Relaxed structures: P63/mmc NiSb(0001) on I4/mmm BaO2(110)

7 cells of NiSb(0001) on 5 of BaO2(110), with [1-100] along [001]; the film is strained by +0.5% and −2.2% in the plane and +1.0% along its normal. The learned potential PET-MAD placed the film on the substrate, for up to three pairs of terminations. DFT then relaxed up to 6 Å on each side of the interface, with the rest of the substrate held and the rest of the film rigid, and the same atoms of each slab alone.

The interface (35 Ba, 35 Ni, 70 O and 35 Sb atoms), relaxed in r2SCAN+rVV10:
175
Lattice="-5.3543 4.2127 0 -10.9636 -8.4255 0 0 0 43.2" pbc="T T F"
O -13.055 -6.778 6.571
O -9.886 -5.864 6.574
Ba -11.983 -4.216 6.564
Ba -7.648 -4.216 6.564
O -14.075 -2.565 6.571
O -9.741 -2.565 6.571
O -5.406 -2.565 6.571
O -10.906 -1.651 6.574
O -6.571 -1.651 6.574
O -2.237 -1.651 6.574
Ba -8.668 -0.003 6.564
Ba -4.334 -0.004 6.564
O -6.426 1.648 6.571
O -3.257 2.562 6.574
Ba -5.354 4.209 6.564
Ba -9.307 -6.323 9.208
O -11.399 -4.671 9.175
O -7.065 -4.671 9.175
O -12.567 -3.755 9.181
O -8.232 -3.755 9.181
Ba -10.327 -2.11 9.208
Ba -5.992 -2.11 9.208
O -8.085 -0.458 9.175
O -3.75 -0.458 9.175
O -9.252 0.458 9.181
O -4.918 0.458 9.181
O -0.583 0.458 9.181
Ba -7.012 2.102 9.208
Ba -2.678 2.102 9.208
O -4.77 3.755 9.175
O -9.892 -5.859 11.892
Ba -11.983 -4.213 11.892
Ba -7.649 -4.213 11.892
O -14.075 -2.567 11.892
O -9.741 -2.567 11.892
O -5.406 -2.567 11.892
O -10.912 -1.646 11.892
O -6.577 -1.646 11.892
O -2.243 -1.646 11.892
Ba -8.669 0 11.892
Ba -4.334 0 11.892
Ba 0 0 11.892
O -6.426 1.646 11.892
O -2.092 1.646 11.892
O -3.263 2.567 11.892
Ba -9.306 -6.319 14.572
O -11.398 -4.673 14.572
O -7.064 -4.673 14.572
O -12.569 -3.752 14.572
O -8.235 -3.752 14.572
Ba -10.326 -2.106 14.572
Ba -5.992 -2.106 14.572
O -8.083 -0.461 14.572
O -3.749 -0.461 14.572
O -9.254 0.461 14.572
O -4.92 0.461 14.572
O -0.586 0.461 14.572
Ba -7.011 2.106 14.572
Ba -2.677 2.106 14.572
O -4.769 3.752 14.572
O -9.892 -5.859 17.252
Ba -11.983 -4.213 17.252
Ba -7.649 -4.213 17.252
O -14.075 -2.567 17.252
O -9.741 -2.567 17.252
O -5.406 -2.567 17.252
O -10.912 -1.646 17.252
O -6.577 -1.646 17.252
O -2.243 -1.646 17.252
Ba -8.669 0 17.252
Ba -4.334 0 17.252
Ba 0 0 17.252
O -6.426 1.646 17.252
O -2.092 1.646 17.252
O -3.263 2.567 17.252
Ba -13.626 -6.326 19.936
Ba -9.275 -6.341 19.879
O -11.368 -4.694 19.927
O -7.05 -4.665 19.874
O -8.213 -3.753 19.92
Ba -10.315 -2.116 19.936
Ba -6.008 -2.071 19.925
O -0.577 0.442 19.92
Ba -7.047 2.117 19.925
O -4.772 3.74 19.874
O -12.528 -3.782 19.976
O -8.139 -0.472 20.007
O -3.748 -0.402 20.008
O -9.299 0.442 19.971
O -4.91 0.512 19.971
O -9.189 -6.405 22.381
O -5.715 -2.272 22.511
O -6.777 1.882 22.512
Ba -16.188 -4.313 22.683
Ba -7.519 -4.307 22.683
Ba -11.691 -4.437 22.783
Ba -4.57 0.078 22.837
Ba -8.795 0.216 22.834
O -6.776 -1.489 23.233
O -2.435 -1.486 23.232
O -13.662 -2.892 23.332
O -12.071 -6.67 23.588
O -9.612 -3.536 23.588
O -10.789 -0.971 23.554
O -3.876 2.296 23.556
Ni -2.727 -1.585 25.122
Ni -6.745 -1.178 25.124
Ni -13.554 -2.972 25.184
Ni -11.757 -6.778 25.302
Ni -9.434 -3.821 25.301
Ni -10.797 -0.533 25.263
Ni -4.306 2.202 25.264
Sb -4.915 -2.439 26.166
Sb -6.424 1.15 26.168
Sb -7.603 -5.153 26.413
Sb -11.524 -4.567 26.401
Sb -15.385 -4.029 26.415
Sb -8.909 -1.665 26.357
Sb -2.764 0.634 26.36
Ni -2.964 -1.591 27.633
Ni -6.793 -0.943 27.634
Ni -13.241 -3.215 27.687
Ni -10.756 -0.275 27.719
Ni -4.548 2.102 27.719
Ni -11.723 -6.859 27.762
Ni -9.343 -3.834 27.763
Sb -4.785 -0.134 28.942
Sb -8.64 0.476 28.941
Sb -9.603 -6.079 28.979
Sb -13.455 -5.477 28.974
Sb -7.179 -3.094 28.966
Sb -11.096 -2.477 28.972
Sb -0.97 -0.714 28.968
Ni -11.658 -6.901 30.254
Ni -9.291 -3.892 30.254
Ni -13.152 -3.29 30.254
Ni -3.062 -1.485 30.254
Ni -6.923 -0.883 30.254
Ni -10.784 -0.281 30.254
Ni -4.556 2.126 30.254
Sb -7.518 -5.287 31.543
Sb -11.379 -4.685 31.543
Sb -15.24 -4.083 31.543
Sb -5.151 -2.278 31.543
Sb -9.012 -1.676 31.543
Sb -2.783 0.731 31.543
Sb -6.644 1.333 31.543
Ni -11.653 -6.906 32.794
Ni -9.286 -3.897 32.794
Ni -13.147 -3.295 32.794
Ni -3.058 -1.489 32.794
Ni -6.918 -0.888 32.794
Ni -10.779 -0.286 32.794
Ni -4.551 2.122 32.794
Sb -9.562 -6.114 34.15
Sb -13.423 -5.512 34.15
Sb -7.194 -3.105 34.15
Sb -11.055 -2.503 34.15
Sb -0.966 -0.697 34.15
Sb -4.827 -0.095 34.15
Sb -8.688 0.506 34.15
Ni -11.66 -6.9 35.345
Ni -9.292 -3.89 35.345
Ni -13.153 -3.289 35.345
Ni -3.064 -1.483 35.345
Ni -6.925 -0.881 35.345
Ni -10.786 -0.28 35.345
Ni -4.557 2.128 35.345
Sb -7.525 -5.283 36.596
Sb -11.386 -4.682 36.596
Sb -15.247 -4.08 36.596
Sb -5.158 -2.274 36.596
Sb -9.019 -1.673 36.596
Sb -2.79 0.735 36.596
Sb -6.651 1.337 36.596

The strained slab of P63/mmc NiSb(0001) alone (35 Ni and 35 Sb atoms), relaxed in r2SCAN+rVV10:
70
Lattice="-5.3543 4.2127 0 -10.9636 -8.4255 0 0 0 25.6" pbc="T T F"
Ni -11.647 -6.9 7.115
Ni -9.28 -3.892 7.115
Ni -13.141 -3.289 7.115
Ni -3.052 -1.484 7.115
Ni -6.912 -0.882 7.115
Ni -10.773 -0.28 7.115
Ni -4.545 2.127 7.115
Sb -7.519 -5.277 8.09
Sb -11.38 -4.675 8.09
Sb -15.241 -4.074 8.09
Sb -5.152 -2.268 8.09
Sb -9.013 -1.666 8.089
Sb -2.784 0.741 8.089
Sb -6.645 1.343 8.09
Ni -11.67 -6.878 9.595
Ni -9.303 -3.869 9.595
Ni -13.163 -3.268 9.595
Ni -3.074 -1.462 9.595
Ni -6.935 -0.86 9.595
Ni -10.796 -0.259 9.595
Ni -4.567 2.149 9.595
Sb -9.574 -6.092 10.794
Sb -13.435 -5.49 10.794
Sb -7.207 -3.083 10.794
Sb -11.068 -2.481 10.794
Sb -0.978 -0.676 10.794
Sb -4.839 -0.074 10.794
Sb -8.7 0.528 10.794
Ni -11.669 -6.883 12.103
Ni -9.301 -3.874 12.103
Ni -13.162 -3.272 12.103
Ni -3.073 -1.467 12.103
Ni -6.934 -0.865 12.103
Ni -10.794 -0.263 12.103
Ni -4.566 2.144 12.103
Sb -7.529 -5.269 13.392
Sb -11.39 -4.667 13.392
Sb -15.251 -4.065 13.392
Sb -5.161 -2.26 13.392
Sb -9.022 -1.658 13.392
Sb -2.794 0.749 13.392
Sb -6.654 1.351 13.392
Ni -11.664 -6.888 14.643
Ni -9.296 -3.879 14.643
Ni -13.157 -3.277 14.643
Ni -3.068 -1.471 14.643
Ni -6.929 -0.869 14.643
Ni -10.79 -0.268 14.643
Ni -4.561 2.14 14.643
Sb -9.572 -6.096 16
Sb -13.433 -5.494 16
Sb -7.205 -3.087 16
Sb -11.066 -2.485 16
Sb -0.976 -0.679 16
Sb -4.837 -0.077 16
Sb -8.698 0.524 16
Ni -11.67 -6.881 17.194
Ni -9.303 -3.872 17.194
Ni -13.163 -3.27 17.194
Ni -3.074 -1.465 17.194
Ni -6.935 -0.863 17.194
Ni -10.796 -0.261 17.194
Ni -4.567 2.146 17.194
Sb -7.536 -5.265 18.446
Sb -11.397 -4.664 18.446
Sb -15.258 -4.062 18.446
Sb -5.168 -2.256 18.446
Sb -9.029 -1.654 18.446
Sb -2.801 0.753 18.446
Sb -6.662 1.355 18.446

The interface (35 Ba, 35 Ni, 70 O and 35 Sb atoms), relaxed in r2SCAN+rVV10:
175
Lattice="-5.3543 4.2127 0 -10.9636 -8.4255 0 0 0 44.8" pbc="T T F"
O -13.055 -6.778 7.133
O -9.886 -5.864 7.136
Ba -11.983 -4.216 7.126
Ba -7.648 -4.216 7.126
O -14.075 -2.565 7.133
O -9.741 -2.565 7.133
O -5.406 -2.565 7.133
O -10.906 -1.651 7.136
O -6.571 -1.651 7.136
O -2.237 -1.651 7.136
Ba -8.668 -0.003 7.126
Ba -4.334 -0.004 7.126
O -6.426 1.648 7.133
O -3.257 2.562 7.136
Ba -5.354 4.209 7.126
O -11.399 -4.671 9.737
O -7.065 -4.671 9.737
O -12.567 -3.755 9.743
O -8.232 -3.755 9.743
O -8.085 -0.458 9.737
O -3.75 -0.458 9.737
O -9.252 0.458 9.743
O -4.918 0.458 9.743
O -0.583 0.458 9.743
O -4.77 3.755 9.737
Ba -9.307 -6.323 9.771
Ba -10.327 -2.11 9.771
Ba -5.992 -2.11 9.771
Ba -7.012 2.102 9.771
Ba -2.678 2.102 9.771
O -9.892 -5.859 12.454
Ba -11.983 -4.213 12.454
Ba -7.649 -4.213 12.454
O -14.075 -2.567 12.454
O -9.741 -2.567 12.454
O -5.406 -2.567 12.454
O -10.912 -1.646 12.454
O -6.577 -1.646 12.454
O -2.243 -1.646 12.454
Ba -8.669 0 12.454
Ba -4.334 0 12.454
Ba 0 0 12.454
O -6.426 1.646 12.454
O -2.092 1.646 12.454
O -3.263 2.567 12.454
Ba -9.306 -6.319 15.134
O -11.398 -4.673 15.134
O -7.064 -4.673 15.134
O -12.569 -3.752 15.134
O -8.235 -3.752 15.134
Ba -10.326 -2.106 15.134
Ba -5.992 -2.106 15.134
O -8.083 -0.461 15.134
O -3.749 -0.461 15.134
O -9.254 0.461 15.134
O -4.92 0.461 15.134
O -0.586 0.461 15.134
Ba -7.011 2.106 15.134
Ba -2.677 2.106 15.134
O -4.769 3.752 15.134
O -9.892 -5.859 17.814
Ba -11.983 -4.213 17.814
Ba -7.649 -4.213 17.814
O -14.075 -2.567 17.814
O -9.741 -2.567 17.814
O -5.406 -2.567 17.814
O -10.912 -1.646 17.814
O -6.577 -1.646 17.814
O -2.243 -1.646 17.814
Ba -8.669 0 17.814
Ba -4.334 0 17.814
Ba 0 0 17.814
O -6.426 1.646 17.814
O -2.092 1.646 17.814
O -3.263 2.567 17.814
O -11.54 -7.968 20.51
Ba -9.302 -6.318 20.492
O -11.399 -4.665 20.506
O -7.072 -4.658 20.513
O -12.565 -3.759 20.508
O -8.239 -3.752 20.506
Ba -10.329 -2.098 20.492
Ba -6.001 -2.099 20.492
O -3.761 -0.457 20.511
O -8.099 -0.448 20.517
O -9.258 0.467 20.506
O -4.915 0.466 20.507
Ba -7.016 2.107 20.493
Ba -2.673 2.103 20.492
O -4.772 3.753 20.505
O -14.208 -5.857 23.11
O -9.895 -5.878 23.105
O -14.075 -2.535 23.114
O -9.752 -2.522 23.129
O -5.442 -2.544 23.136
O -10.93 -1.657 23.089
O -6.583 -1.631 23.087
O -2.226 -1.623 23.096
O -6.467 1.642 23.124
O -2.111 1.647 23.112
Ba -11.969 -4.215 23.165
Ba -7.674 -4.185 23.176
Ba -8.713 0.035 23.183
Ba -4.351 0.008 23.172
Ba -5.335 4.197 23.165
Sb -12.142 -7.185 26.428
Sb -9.752 -4.225 26.407
Sb -13.645 -3.6 26.425
Sb -3.488 -1.816 26.399
Sb -7.338 -1.231 26.399
Sb -11.209 -0.625 26.4
Sb -5.005 1.833 26.411
Ni -10.03 -6.424 27.723
Ni -13.89 -5.82 27.731
Ni -7.649 -3.432 27.687
Ni -11.52 -2.823 27.696
Ni -1.424 -1.006 27.705
Ni -5.273 -0.409 27.686
Ni -9.134 0.183 27.689
Sb -7.921 -5.641 28.875
Sb -11.788 -5.033 28.888
Sb -15.653 -4.434 28.889
Sb -5.549 -2.638 28.853
Sb -9.412 -2.036 28.859
Sb -3.191 0.374 28.879
Sb -7.044 0.974 28.862
Ni -10.014 -6.428 30.285
Ni -13.878 -5.831 30.287
Ni -7.647 -3.417 30.275
Ni -11.505 -2.814 30.277
Ni -1.423 -1.02 30.279
Ni -5.285 -0.417 30.275
Ni -9.144 0.189 30.275
Sb -12.108 -7.222 31.53
Sb -9.741 -4.213 31.53
Sb -13.601 -3.611 31.53
Sb -3.512 -1.805 31.53
Sb -7.373 -1.204 31.53
Sb -11.234 -0.602 31.53
Sb -5.005 1.805 31.53
Ni -10.019 -6.43 32.818
Ni -13.88 -5.828 32.818
Ni -7.652 -3.421 32.818
Ni -11.513 -2.819 32.818
Ni -1.423 -1.014 32.818
Ni -5.284 -0.412 32.818
Ni -9.145 0.19 32.818
Sb -7.925 -5.64 34.101
Sb -11.786 -5.038 34.101
Sb -15.647 -4.436 34.101
Sb -5.558 -2.631 34.101
Sb -9.419 -2.029 34.101
Sb -3.19 0.378 34.101
Sb -7.051 0.98 34.101
Ni -10.021 -6.427 35.333
Ni -13.882 -5.825 35.333
Ni -7.653 -3.418 35.333
Ni -11.514 -2.816 35.333
Ni -1.425 -1.011 35.333
Ni -5.286 -0.409 35.333
Ni -9.147 0.193 35.333
Sb -12.108 -7.225 36.792
Sb -9.74 -4.216 36.792
Sb -13.601 -3.614 36.792
Sb -3.512 -1.809 36.792
Sb -7.373 -1.207 36.792
Sb -11.234 -0.605 36.792
Sb -5.005 1.802 36.792
Ni -10.01 -6.441 37.766
Ni -13.871 -5.839 37.766
Ni -7.643 -3.432 37.766
Ni -11.504 -2.83 37.766
Ni -1.414 -1.025 37.766
Ni -5.275 -0.423 37.766
Ni -9.136 0.179 37.766

The strained slab of P63/mmc NiSb(0001) alone (35 Ni and 35 Sb atoms), relaxed in r2SCAN+rVV10:
70
Lattice="-5.3543 4.2127 0 -10.9636 -8.4255 0 0 0 25.6" pbc="T T F"
Sb -12.117 -7.214 7.071
Sb -9.75 -4.205 7.071
Sb -13.611 -3.603 7.071
Sb -3.521 -1.797 7.071
Sb -7.382 -1.196 7.071
Sb -11.243 -0.594 7.071
Sb -5.014 1.813 7.071
Ni -10.028 -6.422 8.389
Ni -13.889 -5.82 8.389
Ni -7.661 -3.413 8.389
Ni -11.522 -2.811 8.389
Ni -1.433 -1.006 8.389
Ni -5.293 -0.404 8.389
Ni -9.154 0.198 8.389
Sb -7.931 -5.635 9.539
Sb -11.792 -5.034 9.539
Sb -15.653 -4.432 9.539
Sb -5.563 -2.626 9.539
Sb -9.424 -2.025 9.539
Sb -3.196 0.383 9.539
Sb -7.057 0.985 9.539
Ni -10.023 -6.425 10.959
Ni -13.884 -5.824 10.959
Ni -7.656 -3.416 10.959
Ni -11.517 -2.814 10.959
Ni -1.427 -1.009 10.959
Ni -5.288 -0.407 10.959
Ni -9.149 0.195 10.959
Sb -12.114 -7.217 12.208
Sb -9.746 -4.208 12.208
Sb -13.607 -3.606 12.208
Sb -3.518 -1.801 12.208
Sb -7.379 -1.199 12.208
Sb -11.24 -0.597 12.208
Sb -5.011 1.81 12.208
Ni -10.025 -6.425 13.496
Ni -13.886 -5.824 13.496
Ni -7.658 -3.416 13.496
Ni -11.519 -2.815 13.496
Ni -1.429 -1.009 13.496
Ni -5.29 -0.407 13.496
Ni -9.151 0.195 13.496
Sb -7.931 -5.635 14.779
Sb -11.792 -5.034 14.779
Sb -15.653 -4.432 14.779
Sb -5.564 -2.626 14.779
Sb -9.425 -2.025 14.779
Sb -3.196 0.383 14.779
Sb -7.057 0.985 14.779
Ni -10.027 -6.423 16.011
Ni -13.888 -5.821 16.011
Ni -7.659 -3.413 16.011
Ni -11.52 -2.812 16.011
Ni -1.431 -1.006 16.011
Ni -5.292 -0.404 16.011
Ni -9.152 0.197 16.011
Sb -12.114 -7.221 17.47
Sb -9.746 -4.212 17.47
Sb -13.607 -3.61 17.47
Sb -3.518 -1.804 17.47
Sb -7.379 -1.202 17.47
Sb -11.24 -0.601 17.47
Sb -5.011 1.807 17.47
Ni -10.016 -6.436 18.444
Ni -13.877 -5.835 18.444
Ni -7.648 -3.427 18.444
Ni -11.509 -2.825 18.444
Ni -1.42 -1.02 18.444
Ni -5.281 -0.418 18.444
Ni -9.142 0.184 18.444
